Relaxed structures from a DFT study of an adlayer of CH3 on Mo/Si-terminated tetragonal MoSi2(110)

They can include metastable forms and reference structures, such as a clean host or a free molecule. Learned potentials proposed many of the starting structures, and made any amorphous part.

A slab (C14H42Mo28Si56), relaxed in rev-vdW-DF2 with the first 42 atoms held:
140
Lattice="12.0174 0 0 -6.0044 10.4182 0 0 0 25" pbc="T T F"
Si 10.746 0.245 6
Mo 8.155 0.744 6
Si 5.564 1.243 6
Si 3.021 1.733 6
Mo 0.43 2.232 6
Si 9.857 2.732 6
Si 7.314 3.222 6
Mo 4.723 3.721 6
Si 2.132 4.22 6
Si -0.411 4.71 6
Mo -3.002 5.209 6
Si 6.424 5.708 6
Si 3.881 6.198 6
Mo 1.29 6.697 6
Si -1.301 7.197 6
Si -3.844 7.686 6
Mo 5.583 8.186 6
Si 2.992 8.685 6
Si 0.449 9.175 6
Mo -2.142 9.674 6
Si -4.733 10.173 6
Mo 0 0 8.274
Si 9.426 0.499 8.274
Si 6.884 0.989 8.274
Mo 4.293 1.488 8.274
Si 1.702 1.988 8.274
Si -0.841 2.477 8.274
Mo 8.585 2.977 8.274
Si 5.994 3.476 8.274
Si 3.451 3.966 8.274
Mo 0.86 4.465 8.274
Si -1.731 4.964 8.274
Si 7.744 5.454 8.274
Mo 5.153 5.953 8.274
Si 2.562 6.452 8.274
Si 0.019 6.942 8.274
Mo -2.572 7.441 8.274
Si 6.854 7.941 8.274
Si 4.312 8.431 8.274
Mo 1.721 8.93 8.274
Si -0.871 9.429 8.274
Si -3.413 9.919 8.274
Si 9.806 2.617 10.423
Mo 8.16 0.75 10.523
Mo 4.703 3.718 10.5
Si -0.374 4.836 10.52
Mo -2.995 5.196 10.504
Si 6.426 5.717 10.519
Mo 1.281 6.717 10.457
Mo 5.576 8.166 10.502
Si 0.427 9.155 10.534
Mo -2.13 9.667 10.487
Si 10.773 0.233 10.639
Si 5.53 1.27 10.559
Si 3.012 1.726 10.56
Mo 0.426 2.243 10.565
Si 7.287 3.227 10.568
Si 2.143 4.258 10.601
Si 3.84 6.21 10.629
Si -1.306 7.198 10.611
Si -3.816 7.694 10.578
Si 2.993 8.67 10.578
Si -4.709 10.131 10.62
Si -1.167 3.444 12.31
Si 6.836 0.963 12.67
Si 7.776 5.473 12.673
Mo 5.241 5.94 12.73
Mo 1.681 8.973 12.747
Si -0.923 9.513 12.734
Mo 4.279 1.574 12.822
Si 1.667 1.713 12.766
Mo 8.465 3.007 12.837
Si 6.017 3.519 12.817
Si 3.448 4.092 12.848
Mo 0.894 4.58 12.833
Si 0.108 6.943 12.751
Si 6.97 7.936 12.762
Si 4.248 8.327 12.812
Mo 5.997 10.243 12.794
Si 9.417 0.431 12.898
Mo -2.495 7.469 12.992
Si 2.643 6.516 13.635
Si -3.404 9.921 13.647
Si -2.002 5.061 13.876
C 0.528 1.678 14.336
H -0.257 2.428 14.282
C 9.418 1.444 14.54
H 0.043 0.685 14.579
H 9.3 2.567 14.574
C 3.726 3.003 14.683
C 5.126 9.193 14.741
C 5.074 0.662 14.803
C 7.219 3.269 14.784
H 6.158 3.57 14.876
H 3.42 4.055 14.864
C -3.864 7.322 14.876
H 7.087 7.609 14.858
H 4.483 8.298 14.856
H 5.991 1.213 15.034
H 10.41 1.375 14.983
C 5.495 5.817 15.001
H -0.164 7.269 14.964
C -1.234 7.542 14.989
C 1.691 9.325 15
H -0.645 10.032 14.953
H 2.91 2.421 15.113
C 0.831 4.519 15.07
H 8.099 6.282 15.201
H 8.687 1.058 15.253
H 1.088 1.84 15.261
H 7.29 2.321 15.322
H 4.619 2.91 15.303
H 6.498 5.524 15.298
H 6.009 8.906 15.319
H 4.578 9.964 15.292
H 1.359 10.318 15.307
H 0.089 3.789 15.392
H 7.72 4.032 15.379
H -1.274 8.559 15.388
H 1.782 4.202 15.505
H 4.824 5.106 15.49
H 5.321 6.782 15.488
H 1 8.623 15.476
H 2.672 9.172 15.456
H 4.356 0.904 15.586
H 0.563 5.457 15.557
C 2.729 6.601 15.554
C -3.597 10.126 15.575
H -1.692 6.907 15.746
H -3.411 7.89 15.683
C -2.019 4.67 15.773
H 2.486 0.758 15.876
H 3.447 7.343 15.916
H -1.969 3.59 15.966
H 3.008 5.652 16.022
H 1.754 6.889 15.959
H -4.559 9.759 15.951
H -2.809 9.595 16.123
H 9.061 5.033 16.215
H -1.206 5.135 16.334

A slab (C15H45Mo28Si56), relaxed in rev-vdW-DF2 with the first 42 atoms held:
144
Lattice="12.0174 0 0 -6.0044 10.4182 0 0 0 25" pbc="T T F"
Si 10.746 0.245 6
Mo 8.155 0.744 6
Si 5.564 1.243 6
Si 3.021 1.733 6
Mo 0.43 2.232 6
Si 9.857 2.732 6
Si 7.314 3.222 6
Mo 4.723 3.721 6
Si 2.132 4.22 6
Si -0.411 4.71 6
Mo -3.002 5.209 6
Si 6.424 5.708 6
Si 3.881 6.198 6
Mo 1.29 6.697 6
Si -1.301 7.197 6
Si -3.844 7.686 6
Mo 5.583 8.186 6
Si 2.992 8.685 6
Si 0.449 9.175 6
Mo -2.142 9.674 6
Si -4.733 10.173 6
Mo 0 0 8.274
Si 9.426 0.499 8.274
Si 6.884 0.989 8.274
Mo 4.293 1.488 8.274
Si 1.702 1.988 8.274
Si -0.841 2.477 8.274
Mo 8.585 2.977 8.274
Si 5.994 3.476 8.274
Si 3.451 3.966 8.274
Mo 0.86 4.465 8.274
Si -1.731 4.964 8.274
Si 7.744 5.454 8.274
Mo 5.153 5.953 8.274
Si 2.562 6.452 8.274
Si 0.019 6.942 8.274
Mo -2.572 7.441 8.274
Si 6.854 7.941 8.274
Si 4.312 8.431 8.274
Mo 1.721 8.93 8.274
Si -0.871 9.429 8.274
Si -3.413 9.919 8.274
Si 3.083 1.877 10.442
Mo -2.977 5.207 10.436
Mo 0.481 2.194 10.496
Mo 4.736 3.735 10.501
Si 2.115 4.22 10.53
Si -0.413 4.653 10.546
Si 3.865 6.192 10.521
Mo 1.277 6.703 10.459
Si -1.293 7.174 10.539
Si -3.81 7.675 10.524
Si -4.807 10.069 10.503
Mo 8.162 0.736 10.606
Si 5.573 1.242 10.591
Si 9.911 2.749 10.607
Si 7.342 3.254 10.563
Si 6.436 5.652 10.554
Mo 5.551 8.215 10.597
Si 2.94 8.706 10.614
Si 0.413 9.182 10.607
Mo -2.165 9.672 10.562
Si 10.748 0.288 10.659
Si 2.227 0.756 12.262
Si 6.979 7.363 12.516
Si 2.495 6.452 12.634
Si 3.351 3.974 12.712
Mo 0.861 4.523 12.697
Si -1.722 4.909 12.681
Si -0.026 6.866 12.746
Mo -2.568 7.234 12.748
Mo 4.403 1.619 12.821
Mo 8.562 3.096 12.77
Si 6.086 3.578 12.754
Mo 5.02 5.93 12.756
Si 4.181 8.388 12.847
Si 9.651 0.882 12.933
Si 6.916 1.064 12.851
Mo 1.629 8.799 12.866
Si -1.044 9.325 12.899
Mo 0.049 0.182 13.101
Si -0.788 2.714 13.679
Si 7.686 5.351 13.697
C -4.347 8.493 13.818
H -3.213 8.627 13.822
H -4.441 9.613 13.781
Si 1.766 2.456 13.948
C 7.23 0.244 14.515
C 4.866 7.668 14.509
C -1.727 10.152 14.549
C 10.037 0.117 14.643
C 3.983 5.061 14.643
H 5.443 6.699 14.559
H 1.691 9.643 14.603
H 4.299 0.833 14.741
C 5.274 2.616 14.719
H 5.818 3.572 14.809
H 3.41 4.14 14.79
C 0.52 5.336 14.815
H -4.549 8.191 14.847
H -2.74 9.857 14.804
H 5.072 10.162 14.782
H 3.259 5.832 14.909
H 5.609 8.341 14.925
H 3.465 9.639 14.863
C 8.394 3.003 15.044
H 0.404 6.405 14.973
C -2.006 7.117 15.015
H 6.334 0.114 15.111
H 7.942 0.824 15.1
H 5.937 1.885 15.175
H -0.404 4.936 15.205
H 4.05 7.548 15.223
C 1.805 7.998 15.152
H 2.108 6.968 15.316
H -1.072 7.628 15.281
C 0.747 0.138 15.418
H 8.93 2.149 15.449
H 4.432 2.764 15.388
H 7.383 2.947 15.436
H 4.762 5.024 15.412
H -1.931 6.104 15.421
H -1.092 9.76 15.356
H 9.955 0.836 15.458
H 8.844 3.869 15.523
H 1.339 5.024 15.479
H 1.821 0.186 15.596
C -0.869 2.923 15.623
C 7.346 5.642 15.584
H -2.805 7.625 15.575
H 0.804 8.123 15.593
C 2.261 2.477 15.839
H 6.911 6.628 15.789
H 2.479 8.613 15.773
H 6.434 9.574 15.797
H -1.53 3.741 15.913
H 0.24 0.887 16.021
H 0.113 3.201 15.993
H 6.661 4.893 16.004
H 3.09 1.796 16.064
H 10.815 2.058 16.202
H 2.546 3.487 16.162
H 8.266 5.581 16.177
H 1.45 2.175 16.498

A slab (C15H45Mo28Si56), relaxed in rev-vdW-DF2 with the first 42 atoms held:
144
Lattice="12.0174 0 0 -6.0044 10.4182 0 0 0 25" pbc="T T F"
Si 10.746 0.245 6
Mo 8.155 0.744 6
Si 5.564 1.243 6
Si 3.021 1.733 6
Mo 0.43 2.232 6
Si 9.857 2.732 6
Si 7.314 3.222 6
Mo 4.723 3.721 6
Si 2.132 4.22 6
Si -0.411 4.71 6
Mo -3.002 5.209 6
Si 6.424 5.708 6
Si 3.881 6.198 6
Mo 1.29 6.697 6
Si -1.301 7.197 6
Si -3.844 7.686 6
Mo 5.583 8.186 6
Si 2.992 8.685 6
Si 0.449 9.175 6
Mo -2.142 9.674 6
Si -4.733 10.173 6
Mo 0 0 8.274
Si 9.426 0.499 8.274
Si 6.884 0.989 8.274
Mo 4.293 1.488 8.274
Si 1.702 1.988 8.274
Si -0.841 2.477 8.274
Mo 8.585 2.977 8.274
Si 5.994 3.476 8.274
Si 3.451 3.966 8.274
Mo 0.86 4.465 8.274
Si -1.731 4.964 8.274
Si 7.744 5.454 8.274
Mo 5.153 5.953 8.274
Si 2.562 6.452 8.274
Si 0.019 6.942 8.274
Mo -2.572 7.441 8.274
Si 6.854 7.941 8.274
Si 4.312 8.431 8.274
Mo 1.721 8.93 8.274
Si -0.871 9.429 8.274
Si -3.413 9.919 8.274
Si 3.082 1.877 10.447
Mo -2.97 5.203 10.436
Mo 0.482 2.199 10.505
Mo 4.733 3.736 10.505
Si 3.864 6.191 10.524
Mo 1.278 6.692 10.465
Si -1.291 7.169 10.532
Si -3.815 7.671 10.519
Si -4.809 10.069 10.495
Mo 8.163 0.744 10.592
Si 5.574 1.241 10.587
Si 9.914 2.749 10.607
Si 7.345 3.254 10.557
Si 2.11 4.219 10.556
Si -0.407 4.653 10.563
Si 6.438 5.656 10.555
Mo 5.553 8.219 10.596
Si 2.944 8.709 10.598
Si 0.413 9.187 10.593
Mo -2.169 9.669 10.558
Si 10.749 0.293 10.664
Si 2.232 0.731 12.262
Si 6.982 7.373 12.521
Si 2.49 6.463 12.646
Si 6.088 3.573 12.733
Si 3.377 3.963 12.732
Si -1.7 4.898 12.702
Si -0.028 6.884 12.727
Mo -2.573 7.213 12.724
Si 6.923 1.061 12.846
Mo 4.412 1.604 12.812
Mo 8.559 3.097 12.765
Mo 0.886 4.529 12.773
Mo 5.028 5.933 12.755
Si 4.18 8.399 12.832
Mo 1.627 8.822 12.821
Si 9.628 0.862 12.942
Si -1.047 9.3 12.871
Mo 0.041 0.18 13.113
Si -0.816 2.701 13.696
Si 7.68 5.349 13.686
C -4.318 8.467 13.845
H -4.415 9.583 13.778
Si 1.78 2.414 13.946
H -3.181 8.562 13.878
C 7.212 0.214 14.504
C 4.863 7.687 14.499
C -1.713 10.105 14.539
C 4.078 5.051 14.648
H 5.441 6.721 14.561
H 1.693 9.626 14.577
C 10.008 0.114 14.663
C 5.282 2.58 14.711
H 4.421 0.765 14.773
H 5.8 3.548 14.787
H 3.454 4.165 14.805
H -2.752 9.89 14.769
H 5.049 10.168 14.785
H 3.423 5.869 14.94
C -1.916 6.965 14.948
H -4.545 8.178 14.872
H 5.604 8.364 14.911
H 3.446 9.631 14.892
C 8.349 3.04 15.028
C 0.9 5 15.04
C 1.711 7.931 15.024
H 6.31 0.062 15.082
H 7.905 0.789 15.115
H 1.968 6.889 15.149
H 5.983 1.876 15.152
H -0.943 7.412 15.189
H 4.04 7.578 15.209
H 0.171 5.75 15.344
H -1.876 5.933 15.317
H -1.118 9.611 15.323
C 0.713 0.118 15.433
H 8.721 2.093 15.407
H 4.45 2.703 15.397
H 7.347 3.143 15.429
H 4.872 4.971 15.394
H 1.871 5.321 15.403
H 9.943 0.829 15.482
H 8.942 3.809 15.517
H 0.709 8.056 15.459
H 1.786 0.146 15.619
C -0.977 2.9 15.627
H 0.695 4.125 15.631
C 7.366 5.658 15.577
H -2.657 7.497 15.566
H 2.395 8.49 15.686
C 2.321 2.392 15.819
H -1.238 3.943 15.84
H 6.965 6.659 15.782
H 6.386 9.558 15.81
H 0.21 0.87 16.039
H 3.061 1.609 16.016
H 6.661 4.939 16.012
H 10.307 2.287 16.144
H -0.034 2.709 16.131
H 2.74 3.356 16.127
H 8.291 5.563 16.157
H 1.502 2.202 16.515

A slab (C15H45Mo28Si56), relaxed in rev-vdW-DF2 with the first 42 atoms held:
144
Lattice="12.0174 0 0 -6.0044 10.4182 0 0 0 25" pbc="T T F"
Si 10.746 0.245 6
Mo 8.155 0.744 6
Si 5.564 1.243 6
Si 3.021 1.733 6
Mo 0.43 2.232 6
Si 9.857 2.732 6
Si 7.314 3.222 6
Mo 4.723 3.721 6
Si 2.132 4.22 6
Si -0.411 4.71 6
Mo -3.002 5.209 6
Si 6.424 5.708 6
Si 3.881 6.198 6
Mo 1.29 6.697 6
Si -1.301 7.197 6
Si -3.844 7.686 6
Mo 5.583 8.186 6
Si 2.992 8.685 6
Si 0.449 9.175 6
Mo -2.142 9.674 6
Si -4.733 10.173 6
Mo 0 0 8.274
Si 9.426 0.499 8.274
Si 6.884 0.989 8.274
Mo 4.293 1.488 8.274
Si 1.702 1.988 8.274
Si -0.841 2.477 8.274
Mo 8.585 2.977 8.274
Si 5.994 3.476 8.274
Si 3.451 3.966 8.274
Mo 0.86 4.465 8.274
Si -1.731 4.964 8.274
Si 7.744 5.454 8.274
Mo 5.153 5.953 8.274
Si 2.562 6.452 8.274
Si 0.019 6.942 8.274
Mo -2.572 7.441 8.274
Si 6.854 7.941 8.274
Si 4.312 8.431 8.274
Mo 1.721 8.93 8.274
Si -0.871 9.429 8.274
Si -3.413 9.919 8.274
Si 3.082 1.881 10.447
Mo -2.975 5.202 10.439
Mo 0.478 2.195 10.498
Mo 4.733 3.736 10.496
Si 2.114 4.225 10.54
Si 3.867 6.193 10.526
Mo 1.28 6.712 10.464
Si -1.291 7.173 10.542
Si -3.811 7.672 10.531
Si -4.797 10.066 10.51
Si 10.757 0.278 10.573
Mo 8.151 0.734 10.581
Si 5.57 1.244 10.588
Si 9.912 2.757 10.613
Si 7.336 3.249 10.559
Si -0.41 4.656 10.556
Si 6.435 5.648 10.554
Mo 5.556 8.217 10.604
Si 2.947 8.702 10.624
Si 0.416 9.188 10.605
Mo -2.166 9.669 10.564
Si 2.213 0.767 12.266
Si 6.99 7.324 12.528
Si 2.506 6.468 12.639
Si 6.078 3.576 12.749
Si 3.345 3.952 12.732
Mo 0.863 4.539 12.707
Si -1.734 4.905 12.69
Si 9.69 0.901 12.778
Mo 4.404 1.617 12.808
Mo 8.552 3.066 12.771
Mo 5.02 5.921 12.752
Si -0.015 6.882 12.763
Mo -2.563 7.226 12.754
Si 6.908 1.064 12.851
Si 4.207 8.457 12.884
Mo 1.66 8.825 12.87
Si -1.046 9.319 12.887
Mo -0.017 0.283 13.169
Si 7.731 5.327 13.705
H -4.512 9.55 13.675
Si -0.829 2.779 13.75
C -4.346 8.452 13.835
H -3.221 8.604 13.856
Si 1.685 2.426 13.954
C 7.185 0.208 14.511
H 5.481 6.68 14.528
C 4.894 7.645 14.503
C -1.766 10.159 14.515
H 9.21 0.513 14.598
C 3.987 5.04 14.635
H 1.867 9.739 14.574
C 10.254 0.176 14.719
H 4.296 0.837 14.708
C 5.265 2.585 14.732
H -2.804 9.911 14.711
H 5.828 3.527 14.832
H 3.407 4.124 14.789
C 0.589 5.383 14.822
H 3.274 5.816 14.912
H -4.555 8.204 14.877
H 5.643 8.313 14.916
H 0.526 6.455 14.986
C -1.967 7.123 15.019
H 0.294 10.32 15.047
C 8.397 2.928 15.052
C 1.903 8.048 15.137
H 4.132 9.574 15.07
H 7.734 0.88 15.181
H 5.904 1.834 15.191
H -0.344 5.022 15.222
H 4.095 7.504 15.23
H 2.21 7.023 15.336
H -1.023 7.625 15.271
C 0.676 0.143 15.385
H 4.415 2.738 15.39
H 7.38 2.855 15.427
H 4.778 4.992 15.391
H -1.897 6.113 15.43
H -1.198 9.754 15.366
H 10.577 0.797 15.544
H 8.949 2.084 15.463
H 8.821 3.797 15.544
H 1.403 5.028 15.47
H 1.751 0.062 15.565
C 7.379 5.607 15.588
H -2.755 7.642 15.584
H 0.912 8.189 15.594
C -0.904 3.054 15.69
H 2.596 8.691 15.702
H 6.229 9.624 15.728
C 2.24 2.438 15.823
H 6.935 6.589 15.794
H -1.524 3.919 15.94
H 0.282 0.92 16.035
H 3.021 1.698 16.035
H 6.702 4.848 16.005
H 0.09 3.291 16.063
H 2.603 3.426 16.134
H 8.301 5.556 16.18
H 10.716 2.237 16.298
H 1.423 2.204 16.505

A slab (C15H45Mo28Si56), relaxed in rev-vdW-DF2 with the first 42 atoms held:
144
Lattice="12.0174 0 0 -6.0044 10.4182 0 0 0 25" pbc="T T F"
Si 10.746 0.245 6
Mo 8.155 0.744 6
Si 5.564 1.243 6
Si 3.021 1.733 6
Mo 0.43 2.232 6
Si 9.857 2.732 6
Si 7.314 3.222 6
Mo 4.723 3.721 6
Si 2.132 4.22 6
Si -0.411 4.71 6
Mo -3.002 5.209 6
Si 6.424 5.708 6
Si 3.881 6.198 6
Mo 1.29 6.697 6
Si -1.301 7.197 6
Si -3.844 7.686 6
Mo 5.583 8.186 6
Si 2.992 8.685 6
Si 0.449 9.175 6
Mo -2.142 9.674 6
Si -4.733 10.173 6
Mo 0 0 8.274
Si 9.426 0.499 8.274
Si 6.884 0.989 8.274
Mo 4.293 1.488 8.274
Si 1.702 1.988 8.274
Si -0.841 2.477 8.274
Mo 8.585 2.977 8.274
Si 5.994 3.476 8.274
Si 3.451 3.966 8.274
Mo 0.86 4.465 8.274
Si -1.731 4.964 8.274
Si 7.744 5.454 8.274
Mo 5.153 5.953 8.274
Si 2.562 6.452 8.274
Si 0.019 6.942 8.274
Mo -2.572 7.441 8.274
Si 6.854 7.941 8.274
Si 4.312 8.431 8.274
Mo 1.721 8.93 8.274
Si -0.871 9.429 8.274
Si -3.413 9.919 8.274
Mo 1.287 6.721 10.432
Mo 8.161 0.72 10.493
Si 5.547 1.216 10.523
Mo 0.439 2.251 10.453
Si 7.335 3.244 10.499
Mo 4.713 3.704 10.514
Mo -2.985 5.204 10.519
Si -1.324 7.173 10.534
Mo 5.602 8.195 10.547
Si 2.966 8.674 10.522
Mo -2.173 9.647 10.545
Si 10.755 0.309 10.594
Si 2.975 1.736 10.631
Si 9.897 2.717 10.589
Si 2.149 4.214 10.555
Si -0.398 4.686 10.57
Si 6.405 5.709 10.635
Si 3.835 6.183 10.597
Si -3.85 7.626 10.627
Si 0.45 9.174 10.555
Si -4.73 10.226 10.575
Si 6.09 3.409 12.58
Si 0.082 6.988 12.566
Si 4.238 8.564 12.57
Si 6.878 0.96 12.678
Mo 8.536 2.947 12.697
Mo 0.995 4.65 12.681
Si -0.86 9.335 12.717
Mo 0.034 0.101 12.756
Mo 4.381 1.421 12.772
Si -1.723 4.776 12.813
Mo 4.948 5.944 12.835
Si 3.452 3.823 12.915
Mo -2.616 7.372 12.881
Si 6.833 7.894 12.873
Mo 1.667 8.943 12.887
Si -3.495 9.847 12.865
Si 9.526 0.69 13.014
Si 1.729 2.17 13.498
Si -0.747 2.616 13.495
Si 7.495 5.309 13.528
Si 2.67 6.891 14.1
C 3.319 0.025 14.47
C -1.752 5.671 14.489
H -1.658 6.792 14.547
C 5.807 7.593 14.489
H 3.83 1.025 14.556
C 4.196 4.449 14.635
H 0.822 4.744 14.627
H 2.577 9.173 14.587
C 2.834 10.281 14.59
H 5.175 6.707 14.718
H 5.179 8.438 14.746
C 5.546 1.749 14.81
H 5.106 5.075 14.756
H 6.319 0.971 14.935
H 6.09 2.687 14.895
H -0.79 5.415 14.92
C 0.395 8.798 14.898
C 8.579 2.692 14.961
C 1.384 5.666 14.965
H -0.272 7.942 15.031
H -2.014 9.761 14.977
C -5.882 10.357 15.043
H 2.466 0.232 15.123
H 4.575 3.533 15.075
C -3.16 7.878 15.135
H -0.214 9.691 15.097
H 8.089 0.39 15.178
H -2.525 5.377 15.194
H 6.597 7.529 15.242
H 3.73 10.161 15.212
H 9.296 1.964 15.323
H 3.437 4.845 15.296
H -3.862 8.682 15.331
C 2.175 2.427 15.431
H 7.632 2.398 15.403
C -0.723 2.934 15.426
H 8.86 3.636 15.412
H 0.645 6.37 15.357
H -5.144 9.628 15.385
H 0.387 0.875 15.515
C 7.161 5.142 15.49
H 3.237 2.291 15.621
H -3.568 6.97 15.575
H 5.211 10.054 15.554
H 4.933 1.661 15.726
H 1.959 3.45 15.739
H -1.45 3.687 15.714
H 6.729 4.152 15.662
H -2.249 8.114 15.708
H 1.117 8.772 15.724
H 0.242 3.285 15.774
H 1.883 5.252 15.852
H 6.478 5.87 15.933
C 3.24 7.317 15.95
H -0.959 2.037 16.008
H 1.65 1.774 16.136
H 8.053 5.167 16.128
H 3.823 8.232 16.094
H 3.82 6.491 16.39
H 2.328 7.419 16.557

A slab (C16H48Mo28Si56), relaxed in rev-vdW-DF2 with the first 42 atoms held:
148
Lattice="12.0174 0 0 -6.0044 10.4182 0 0 0 25" pbc="T T F"
Si 10.746 0.245 6
Mo 8.155 0.744 6
Si 5.564 1.243 6
Si 3.021 1.733 6
Mo 0.43 2.232 6
Si 9.857 2.732 6
Si 7.314 3.222 6
Mo 4.723 3.721 6
Si 2.132 4.22 6
Si -0.411 4.71 6
Mo -3.002 5.209 6
Si 6.424 5.708 6
Si 3.881 6.198 6
Mo 1.29 6.697 6
Si -1.301 7.197 6
Si -3.844 7.686 6
Mo 5.583 8.186 6
Si 2.992 8.685 6
Si 0.449 9.175 6
Mo -2.142 9.674 6
Si -4.733 10.173 6
Mo 0 0 8.274
Si 9.426 0.499 8.274
Si 6.884 0.989 8.274
Mo 4.293 1.488 8.274
Si 1.702 1.988 8.274
Si -0.841 2.477 8.274
Mo 8.585 2.977 8.274
Si 5.994 3.476 8.274
Si 3.451 3.966 8.274
Mo 0.86 4.465 8.274
Si -1.731 4.964 8.274
Si 7.744 5.454 8.274
Mo 5.153 5.953 8.274
Si 2.562 6.452 8.274
Si 0.019 6.942 8.274
Mo -2.572 7.441 8.274
Si 6.854 7.941 8.274
Si 4.312 8.431 8.274
Mo 1.721 8.93 8.274
Si -0.871 9.429 8.274
Si -3.413 9.919 8.274
Mo 1.275 6.68 10.432
Si -4.811 10.054 10.441
Si 3.063 1.885 10.475
Mo 0.471 2.194 10.484
Mo 4.743 3.745 10.508
Si -0.376 4.653 10.493
Mo -2.97 5.203 10.492
Si 3.858 6.193 10.511
Si 2.989 8.682 10.522
Si 0.404 9.17 10.49
Mo -2.161 9.672 10.541
Mo 8.162 0.752 10.615
Si 5.596 1.257 10.572
Si 9.899 2.733 10.636
Si 7.374 3.267 10.601
Si 2.124 4.216 10.554
Si 6.452 5.721 10.639
Si -1.305 7.169 10.611
Mo 5.566 8.197 10.571
Si 10.742 0.281 10.668
Si -3.791 7.628 10.674
Si 2.278 0.52 12.259
Si -1.578 4.807 12.592
Si 2.446 6.526 12.64
Mo 1.616 8.912 12.621
Si 6.064 3.552 12.693
Mo 0.899 4.532 12.726
Mo 4.998 5.976 12.734
Si 6.932 7.972 12.748
Si -0.957 9.405 12.725
Mo 4.392 1.609 12.783
Si 3.376 3.993 12.769
Si -0.018 6.921 12.838
Si 4.163 8.431 12.839
Si 6.929 1.005 12.93
Mo 8.565 3.086 12.945
Mo 0.049 0.021 12.98
Si 9.586 0.724 12.953
Mo -2.58 7.066 13.085
Si -0.666 2.571 13.616
Si 7.234 5.475 13.671
Si 1.785 2.322 13.829
C -2.34 4.917 14.329
H -2.739 9.591 14.26
C -1.828 10.183 14.261
H 3.757 0.815 14.39
C 1.278 10.088 14.36
C 4.629 7.64 14.548
C 10.142 0.056 14.646
C 3.973 4.9 14.561
H 5.184 6.662 14.6
H 8.963 4.122 14.688
H 5.189 10.07 14.688
C 5.158 2.365 14.804
H 3.377 3.998 14.761
H -2.805 5.83 14.757
C -0.904 7.344 14.79
H 0.208 7.381 14.785
H 5.899 3.161 14.907
H -1.408 4.755 14.875
H 3.32 5.69 14.918
H 3.558 9.601 14.941
H 0.341 9.983 14.91
C 1.064 5.173 14.979
H 8.022 0.016 15.077
H 3.701 7.501 15.12
H 5.325 8.262 15.11
H 5.632 1.477 15.231
C 8.161 2.473 15.197
H 4.817 4.773 15.23
H 1.536 6.151 15.161
C -3.466 7.659 15.181
H -1.145 8.321 15.191
H -1.303 10.095 15.222
C -5.114 10.158 15.155
H -4.036 10.182 15.233
H 7.467 7.718 15.282
H 7.258 1.914 15.387
H 10.17 0.781 15.456
H 8.97 1.837 15.524
H 4.338 2.628 15.46
H 0.091 5.244 15.465
H -1.158 6.593 15.54
H -3.074 8.611 15.533
C -0.81 2.754 15.573
H 1.64 4.46 15.568
C 6.979 5.351 15.616
H 6.58 9.233 15.643
C 2.2 2.218 15.74
H 0.494 0.55 15.761
H 10.238 3.082 15.943
H 8.133 3.317 15.899
H -0.077 3.481 15.922
H 6.436 4.438 15.879
H 2.842 1.366 15.988
H 6.396 6.195 16.006
H -3.132 6.95 15.952
H -0.59 1.82 16.098
H 2.702 3.114 16.123
H 7.903 5.318 16.204
H 1.299 2.122 16.342
H 1.775 8.498 16.602
C 2.233 8.158 17.54
H 2.218 7.061 17.577
H 3.27 8.515 17.592
H 1.667 8.56 18.389
